Relaxed crystal structures

CaO2 (P6/mmm), relaxed in PBE:
{"group": "P6/mmm", "cell": {"a": 3.622, "c": 3.154}, "sites": [["Ca", "1a", 0, 0, 0], ["O", "2d", "1/3", "2/3", 0.5]]}

MgO2 (P6/mmm), relaxed in PBE:
{"group": "P6/mmm", "cell": {"a": 3.47, "c": 2.867}, "sites": [["Mg", "1a", 0, 0, 0], ["O", "2d", "1/3", "2/3", 0.5]]}
